Relaxed structures from a DFT study of the Σ33 (441)[1-10] symmetric tilt grain boundary in fcc Al

They can include metastable forms and reference structures, such as a clean host or a free molecule. Learned potentials proposed many of the starting structures, and made any amorphous part.

One form of the boundary (Al78), relaxed in r2SCAN:
78
Lattice="2.8246 0 0 0 16.2264 0 0 0 27.8496" pbc="T T T"
Al 1.412 10.224 0.041
Al 0 0.121 0.299
Al 1.412 6.251 0.682
Al 0 12.41 1.054
Al 1.412 2.357 1.377
Al 0 8.495 1.757
Al 1.412 14.599 1.99
Al 0 4.536 2.47
Al 1.412 10.722 2.836
Al 0 0.641 3.049
Al 1.412 6.742 3.404
Al 0 12.861 3.939
Al 1.412 2.812 4.206
Al 0 9.074 4.547
Al 1.412 15.122 4.634
Al 0 4.906 5.384
Al 0 1.098 5.872
Al 1.412 11.289 5.915
Al 1.412 7.187 6.003
Al 1.412 15.301 7.211
Al 1.412 3.176 7.299
Al 0 9.211 7.342
Al 0 13.019 7.83
Al 1.412 7.009 8.58
Al 0 0.961 8.666
Al 1.412 10.925 9.007
Al 0 4.748 9.275
Al 1.412 14.855 9.81
Al 0 8.754 10.165
Al 1.412 2.609 10.378
Al 0 12.649 10.744
Al 1.412 6.485 11.224
Al 0 0.381 11.457
Al 1.412 10.47 11.837
Al 0 4.297 12.16
Al 1.412 14.364 12.531
Al 0 8.234 12.915
Al 1.412 2.11 13.173
Al 0 12.17 13.569
Al 1.412 6.003 13.966
Al 0 16.106 14.224
Al 1.412 9.976 14.607
Al 0 3.817 14.979
Al 1.412 13.87 15.302
Al 0 7.732 15.681
Al 1.412 1.628 15.914
Al 0 11.691 16.395
Al 1.412 5.504 16.761
Al 0 15.586 16.974
Al 1.412 9.484 17.329
Al 0 3.366 17.864
Al 1.412 13.414 18.131
Al 0 7.152 18.472
Al 1.412 1.104 18.558
Al 0 11.32 19.309
Al 1.412 4.938 19.84
Al 0 15.128 19.796
Al 1.412 9.039 19.928
Al 1.412 0.926 21.135
Al 1.412 13.051 21.224
Al 0 7.015 21.267
Al 0 3.207 21.754
Al 1.412 9.217 22.505
Al 0 15.266 22.591
Al 1.412 5.301 22.932
Al 0 11.479 23.199
Al 1.412 1.371 23.735
Al 0 7.473 24.09
Al 1.412 13.617 24.303
Al 0 3.577 24.669
Al 1.412 9.741 25.149
Al 0 15.845 25.382
Al 1.412 5.756 25.762
Al 0 11.93 26.085
Al 1.412 1.862 26.456
Al 0 7.993 26.84
Al 1.412 14.116 27.097
Al 0 4.057 27.494

One form of the boundary (Al78), relaxed in r2SCAN:
78
Lattice="2.8246 0 0 0 16.2264 0 0 0 27.9137" pbc="T T T"
Al 0.706 15.395 0.35
Al 2.118 5.243 0.76
Al 0.706 11.488 0.957
Al 2.118 1.317 1.487
Al 0.706 7.487 1.762
Al 2.118 13.726 2.072
Al 0.706 3.492 2.48
Al 2.118 9.72 2.604
Al 0.706 15.876 3.261
Al 2.118 5.771 3.509
Al 0.706 12.032 3.703
Al 2.118 1.762 4.454
Al 0.706 7.926 4.589
Al 2.118 14.232 5.016
Al 0.706 4.062 5.153
Al 2.118 10.198 5.183
Al 0.706 0.148 6.46
Al 2.118 6.249 6.46
Al 0.706 12.282 6.46
Al 2.118 10.198 7.737
Al 0.706 4.062 7.767
Al 2.118 14.232 7.904
Al 0.706 7.926 8.331
Al 2.118 1.762 8.466
Al 0.706 12.032 9.217
Al 2.118 5.771 9.411
Al 0.706 15.876 9.659
Al 2.118 9.72 10.316
Al 0.706 3.492 10.439
Al 2.118 13.726 10.848
Al 0.706 7.487 11.157
Al 2.118 1.317 11.433
Al 0.706 11.488 11.963
Al 2.118 5.243 12.159
Al 0.706 15.395 12.57
Al 2.118 9.23 12.99
Al 0.706 3.009 13.216
Al 2.118 13.218 13.661
Al 0.706 6.996 13.887
Al 2.118 0.831 14.307
Al 0.706 10.983 14.717
Al 2.118 4.738 14.914
Al 0.706 14.91 15.444
Al 2.118 8.74 15.719
Al 0.706 2.501 16.029
Al 2.118 12.734 16.437
Al 0.706 6.507 16.561
Al 2.118 0.35 17.218
Al 0.706 10.456 17.466
Al 2.118 4.194 17.66
Al 0.706 14.464 18.41
Al 2.118 8.301 18.546
Al 0.706 1.994 18.973
Al 0.706 6.028 19.14
Al 2.118 12.165 19.109
Al 2.118 3.944 20.417
Al 0.706 9.977 20.417
Al 2.118 16.079 20.417
Al 0.706 6.028 21.693
Al 2.118 12.165 21.724
Al 0.706 1.994 21.861
Al 2.118 8.301 22.287
Al 0.706 14.464 22.423
Al 2.118 4.194 23.174
Al 0.706 10.456 23.368
Al 2.118 0.35 23.616
Al 0.706 6.507 24.272
Al 2.118 12.734 24.396
Al 0.706 2.501 24.805
Al 2.118 8.74 25.114
Al 0.706 14.91 25.39
Al 2.118 4.738 25.92
Al 0.706 10.983 26.116
Al 2.118 0.831 26.527
Al 0.706 6.996 26.947
Al 2.118 13.218 27.173
Al 0.706 3.009 27.618
Al 2.118 9.23 27.843

One form of the boundary (Al78), relaxed in r2SCAN:
78
Lattice="2.8246 0 0 0 16.2264 0 0 0 27.7919" pbc="T T T"
Al 1.412 4.017 0.446
Al 0 10.128 0.755
Al 1.412 0.042 1.02
Al 0 6.216 1.538
Al 1.412 12.337 1.717
Al 0 2.293 2.116
Al 1.412 8.407 2.582
Al 0 14.511 2.689
Al 1.412 4.513 3.264
Al 0 10.676 3.503
Al 1.412 0.512 3.744
Al 0 6.715 4.429
Al 1.412 12.808 4.581
Al 0 2.648 4.844
Al 1.412 9.21 5.33
Al 0 15.036 5.365
Al 1.412 4.557 6.139
Al 1.412 1.067 6.596
Al 0 11.455 6.652
Al 1.412 7.046 6.866
Al 0 15.295 7.94
Al 0 3.098 8.126
Al 1.412 9.445 8.09
Al 1.412 13.054 8.642
Al 0 7.159 9.172
Al 1.412 0.942 9.408
Al 0 11.006 9.846
Al 1.412 4.863 9.929
Al 0 14.887 10.554
Al 1.412 8.819 10.903
Al 0 2.685 11.051
Al 1.412 12.705 11.55
Al 0 6.576 11.87
Al 1.412 0.447 12.162
Al 0 10.508 12.631
Al 1.412 4.388 12.812
Al 0 14.427 13.271
Al 1.412 8.297 13.665
Al 0 2.189 13.841
Al 1.412 12.21 14.342
Al 0 6.098 14.651
Al 1.412 16.184 14.916
Al 0 10.01 15.434
Al 1.412 3.889 15.613
Al 0 13.934 16.011
Al 1.412 7.819 16.478
Al 0 1.715 16.585
Al 1.412 11.714 17.16
Al 0 5.55 17.399
Al 1.412 15.714 17.64
Al 0 9.511 18.325
Al 1.412 3.418 18.476
Al 0 13.579 18.74
Al 1.412 7.016 19.226
Al 0 1.191 19.261
Al 1.412 11.669 20.034
Al 0 4.771 20.548
Al 1.412 15.159 20.492
Al 1.412 9.18 20.762
Al 0 0.932 21.836
Al 1.412 6.781 21.986
Al 0 13.129 22.022
Al 1.412 3.173 22.538
Al 0 9.068 23.068
Al 1.412 15.285 23.304
Al 0 5.22 23.742
Al 1.412 11.363 23.825
Al 0 1.339 24.45
Al 1.412 7.407 24.799
Al 0 13.542 24.947
Al 1.412 3.521 25.446
Al 0 9.65 25.766
Al 1.412 15.779 26.058
Al 0 5.718 26.527
Al 1.412 11.838 26.708
Al 0 1.799 27.167
Al 1.412 7.93 27.561
Al 0 14.037 27.737

One form of the boundary (Al154), relaxed in r2SCAN:
154
Lattice="5.6493 0 0 2.8246 16.2264 0 0 0 27.5938" pbc="T T T"
Al 2.116 9.227 0.022
Al 3.535 15.397 0.364
Al 6.352 15.39 0.368
Al 2.114 5.267 0.753
Al 4.946 5.277 0.757
Al 3.523 11.458 0.981
Al 6.365 11.462 0.984
Al 2.12 1.328 1.484
Al 4.941 1.325 1.486
Al 3.523 7.51 1.794
Al 6.361 7.505 1.771
Al 4.942 13.697 2.095
Al 7.77 13.724 2.069
Al 3.531 3.517 2.445
Al 0.705 3.513 2.451
Al 4.945 9.71 2.615
Al 2.119 9.721 2.86
Al 3.535 15.87 3.248
Al 6.351 15.868 3.251
Al 2.118 5.797 3.511
Al 4.943 5.808 3.511
Al 3.502 11.991 3.701
Al 6.386 11.995 3.701
Al 2.118 1.753 4.418
Al 4.942 1.751 4.419
Al 6.369 7.962 4.65
Al 3.515 7.963 4.662
Al 4.943 14.195 4.983
Al 7.769 14.217 4.975
Al 0.705 4.034 5.095
Al 3.531 4.036 5.094
Al 4.947 10.217 5.143
Al 0.709 0.126 6.395
Al 3.528 0.126 6.395
Al 2.115 6.194 6.395
Al 4.944 6.186 6.395
Al 2.113 9.762 6.395
Al 3.489 12.214 6.395
Al 6.398 12.218 6.395
Al 4.947 10.217 7.648
Al 0.705 4.034 7.695
Al 3.531 4.036 7.697
Al 4.943 14.195 7.807
Al 7.769 14.217 7.816
Al 3.515 7.963 8.128
Al 6.369 7.962 8.141
Al 2.118 1.753 8.373
Al 4.942 1.751 8.372
Al 3.502 11.991 9.09
Al 6.386 11.995 9.089
Al 2.118 5.797 9.28
Al 4.943 5.808 9.28
Al 3.535 15.87 9.542
Al 6.351 15.868 9.54
Al 2.119 9.721 9.931
Al 4.945 9.71 10.175
Al 0.705 3.513 10.34
Al 3.531 3.517 10.346
Al 4.942 13.697 10.695
Al 7.77 13.724 10.722
Al 3.523 7.51 10.997
Al 6.361 7.505 11.019
Al 2.12 1.328 11.306
Al 4.941 1.325 11.305
Al 3.523 11.458 11.81
Al 6.365 11.462 11.806
Al 2.114 5.267 12.037
Al 4.946 5.277 12.034
Al 3.535 15.397 12.427
Al 6.352 15.39 12.423
Al 2.116 9.227 12.769
Al 4.948 9.217 12.847
Al 0.705 3.022 13.086
Al 3.531 3.03 13.102
Al 4.943 13.197 13.486
Al 7.769 13.204 13.501
Al 3.526 7.009 13.74
Al 6.358 7 13.819
Al 2.122 0.836 14.165
Al 4.939 0.829 14.161
Al 3.528 10.949 14.554
Al 6.36 10.959 14.55
Al 2.109 4.764 14.781
Al 4.951 4.769 14.778
Al 3.533 14.901 15.283
Al 6.354 14.899 15.281
Al 2.113 8.722 15.568
Al 4.951 8.717 15.59
Al 0.704 2.503 15.865
Al 3.532 2.53 15.892
Al 4.943 12.709 16.242
Al 7.769 12.714 16.247
Al 3.529 6.516 16.412
Al 6.355 6.506 16.657
Al 2.123 0.358 17.048
Al 4.939 0.356 17.045
Al 3.531 10.419 17.308
Al 6.356 10.429 17.308
Al 2.088 4.231 17.498
Al 4.972 4.235 17.498
Al 3.532 14.476 18.216
Al 6.356 14.474 18.215
Al 2.105 8.264 18.447
Al 4.959 8.263 18.459
Al 0.705 2.01 18.772
Al 3.531 2.032 18.78
Al 3.527 6.009 18.94
Al 4.943 12.191 18.891
Al 7.769 12.193 18.892
Al 2.076 4.008 20.192
Al 4.985 4.013 20.192
Al 6.361 6.464 20.192
Al 3.53 10.04 20.192
Al 6.359 10.032 20.192
Al 4.946 16.101 20.192
Al 7.765 16.1 20.192
Al 3.527 6.009 21.444
Al 4.943 12.191 21.493
Al 7.769 12.193 21.492
Al 0.705 2.01 21.613
Al 3.531 2.032 21.604
Al 2.105 8.264 21.938
Al 4.959 8.263 21.925
Al 3.532 14.476 22.169
Al 6.356 14.474 22.17
Al 2.088 4.231 22.886
Al 4.972 4.235 22.887
Al 3.531 10.419 23.077
Al 6.356 10.429 23.076
Al 2.123 0.358 23.337
Al 4.939 0.356 23.339
Al 6.355 6.506 23.727
Al 3.529 6.516 23.972
Al 4.943 12.709 24.143
Al 7.769 12.714 24.137
Al 0.704 2.503 24.519
Al 3.532 2.53 24.492
Al 2.113 8.722 24.816
Al 4.951 8.717 24.794
Al 3.533 14.901 25.101
Al 6.354 14.899 25.103
Al 2.109 4.764 25.603
Al 4.951 4.769 25.607
Al 3.528 10.949 25.831
Al 6.36 10.959 25.834
Al 2.122 0.836 26.219
Al 4.939 0.829 26.223
Al 3.526 7.009 26.644
Al 6.358 7 26.566
Al 4.943 13.197 26.899
Al 7.769 13.204 26.883
Al 0.705 3.022 27.298
Al 3.531 3.03 27.283
Al 4.948 9.217 27.537

The cleaved cell (Al78), relaxed in r2SCAN:
78
Lattice="2.8246 0 0 0 16.2264 0 0 0 40.8496" pbc="T T F"
Al 1.415 7.415 6.884
Al 0.003 1.268 7.186
Al 1.415 11.398 7.531
Al 0.003 5.247 7.855
Al 1.415 15.324 8.168
Al 0.003 9.213 8.478
Al 1.415 3.08 8.774
Al 0.003 13.172 9.142
Al 1.415 7.014 9.609
Al 0.003 0.874 9.915
Al 1.415 10.952 10.263
Al 0.003 4.796 10.61
Al 1.415 14.879 10.94
Al 0.003 8.746 11.298
Al 1.415 2.601 11.615
Al 0.003 12.671 11.982
Al 1.415 6.518 12.388
Al 0.003 0.366 12.713
Al 1.415 10.45 13.082
Al 0.003 4.299 13.434
Al 1.415 14.36 13.758
Al 0.003 8.229 14.145
Al 1.415 2.098 14.446
Al 0.003 12.165 14.828
Al 1.415 6.011 15.209
Al 0.003 16.091 15.5
Al 1.415 9.966 15.882
Al 0.003 3.813 16.259
Al 1.415 13.866 16.58
Al 0.003 7.72 16.96
Al 1.415 1.619 17.204
Al 0.003 11.681 17.67
Al 1.415 5.503 18.048
Al 0.003 15.588 18.271
Al 1.415 9.478 18.62
Al 0.003 3.371 19.185
Al 1.415 13.404 19.42
Al 0.003 7.146 19.781
Al 1.415 1.107 19.869
Al 0.003 11.324 20.627
Al 0.003 15.114 21.095
Al 1.415 4.944 21.159
Al 1.415 9.047 21.231
Al 1.415 0.918 22.444
Al 1.415 13.051 22.543
Al 0.003 7.026 22.58
Al 0.003 3.202 23.073
Al 1.415 9.201 23.819
Al 0.003 15.262 23.899
Al 1.415 5.303 24.234
Al 0.003 11.464 24.481
Al 1.415 1.366 25.045
Al 0.003 7.453 25.405
Al 1.415 13.599 25.607
Al 0.003 3.569 25.995
Al 1.415 9.71 26.472
Al 0.003 15.83 26.705
Al 1.415 5.731 27.106
Al 0.003 11.901 27.401
Al 1.415 1.848 27.786
Al 0.003 7.963 28.171
Al 1.415 14.113 28.447
Al 0.003 4.058 28.882
Al 1.415 10.207 29.261
Al 0.003 0.123 29.547
Al 1.415 6.26 29.94
Al 0.003 12.406 30.233
Al 1.415 2.334 30.602
Al 0.003 8.478 30.958
Al 1.415 14.623 31.235
Al 0.003 4.554 31.737
Al 1.415 10.691 32.08
Al 0.003 0.589 32.376
Al 1.415 6.712 32.71
Al 0.003 12.867 32.982
Al 1.415 2.766 33.329
Al 0.003 8.888 33.678
Al 1.415 15.028 33.966

The cleaved cell (Al78), relaxed in r2SCAN:
78
Lattice="2.8246 0 0 0 16.2264 0 0 0 40.8496" pbc="T T F"
Al 0.003 1.251 6.367
Al 1.415 15.28 7.32
Al 0.003 9.141 7.693
Al 1.415 3.027 8.005
Al 0.003 13.124 8.306
Al 1.415 6.973 8.67
Al 0.003 0.821 9.073
Al 1.415 10.96 9.269
Al 0.003 4.801 9.601
Al 1.415 14.855 10.084
Al 0.003 8.74 10.422
Al 1.415 2.597 10.761
Al 0.003 12.644 11.102
Al 1.415 6.518 11.444
Al 0.003 0.364 11.817
Al 1.415 10.448 12.136
Al 0.003 4.325 12.488
Al 1.415 14.349 12.869
Al 0.003 8.218 13.237
Al 1.415 2.114 13.564
Al 0.003 12.14 13.932
Al 1.415 6.005 14.292
Al 0.003 16.089 14.598
Al 1.415 9.95 14.965
Al 0.003 3.816 15.35
Al 1.415 13.857 15.671
Al 0.003 7.718 16.048
Al 1.415 1.612 16.308
Al 0.003 11.673 16.78
Al 1.415 5.508 17.145
Al 0.003 15.57 17.377
Al 1.415 9.467 17.711
Al 0.003 3.367 18.248
Al 1.415 13.408 18.53
Al 0.003 7.156 18.863
Al 1.415 1.099 18.957
Al 0.003 11.317 19.714
Al 1.415 4.956 20.223
Al 0.003 15.129 20.202
Al 1.415 9.042 20.33
Al 1.415 0.954 21.537
Al 1.415 13.073 21.64
Al 0.003 7.021 21.674
Al 0.003 3.228 22.16
Al 1.415 9.236 22.911
Al 0.003 15.307 23.014
Al 1.415 5.314 23.347
Al 0.003 11.497 23.609
Al 1.415 1.386 24.149
Al 0.003 7.483 24.493
Al 1.415 13.645 24.71
Al 0.003 3.584 25.099
Al 1.415 9.76 25.562
Al 0.003 15.862 25.815
Al 1.415 5.77 26.191
Al 0.003 11.958 26.519
Al 1.415 1.854 26.905
Al 0.003 8.007 27.261
Al 1.415 14.151 27.563
Al 0.003 4.052 27.941
Al 1.415 10.248 28.325
Al 0.003 0.144 28.653
Al 1.415 6.28 29.004
Al 0.003 12.464 29.38
Al 1.415 2.349 29.724
Al 0.003 8.508 30.089
Al 1.415 14.67 30.405
Al 0.003 4.556 30.747
Al 1.415 10.716 31.103
Al 0.003 0.669 31.544
Al 1.415 6.762 31.769
Al 0.003 12.926 32.185
Al 1.415 2.822 32.521
Al 0.003 8.958 32.902
Al 1.415 15.115 33.143
Al 0.003 4.967 33.508
Al 1.415 11.161 33.816
Al 1.415 7.142 34.482
